Relaxed structures from a DFT study of a free-standing 1.25 nm thick (001) film of TiSi (Pnma); 20 atomic layers, both faces Si/Ti-terminated and cut 1.13 Å above the next Si/Ti layer

They can include metastable forms, forms that only their symmetry keeps from distorting, and reference structures, such as a clean host or a free molecule. Many lattices were held, and may come from another functional.

A film (10 Si and 10 Ti atoms), relaxed in PBEsol:
20
Lattice="3.633 0 0 0 6.5106 0 0 0 26.2" pbc="T T F"
Si 2.725 3.472 7.61
Ti 0.908 5.155 7.707
Si 2.725 0.296 8.494
Ti 0.908 2.166 8.792
Ti 2.725 4.45 10.056
Si 0.908 6.266 10.08
Ti 2.725 1.188 11.172
Si 0.908 3.004 11.167
Ti 0.908 5.381 12.495
Si 2.725 3.57 12.621
Si 2.725 0.315 13.579
Ti 0.908 2.126 13.705
Ti 2.725 4.443 15.028
Si 0.908 6.26 15.033
Ti 2.725 1.195 16.144
Si 0.908 3.01 16.12
Ti 0.908 5.421 17.408
Si 2.725 3.551 17.706
Ti 0.908 1.9 18.493
Si 2.725 0.217 18.59

A film (10 Si and 10 Ti atoms), relaxed in r2SCAN:
20
Lattice="3.633 0 0 0 6.5106 0 0 0 26.2" pbc="T T F"
Si 2.725 3.486 7.56
Ti 0.908 5.169 7.657
Si 2.725 0.285 8.492
Ti 0.908 2.169 8.756
Ti 2.725 4.441 10.031
Si 0.908 6.261 10.057
Ti 2.725 1.18 11.165
Si 0.908 3 11.159
Ti 0.908 5.388 12.487
Si 2.725 3.571 12.604
Si 2.725 0.316 13.596
Ti 0.908 2.133 13.713
Ti 2.725 4.435 15.035
Si 0.908 6.255 15.041
Si 0.908 3.006 16.143
Ti 2.725 1.186 16.169
Ti 0.908 5.424 17.444
Si 2.725 3.54 17.708
Ti 0.908 1.914 18.543
Si 2.725 0.23 18.64
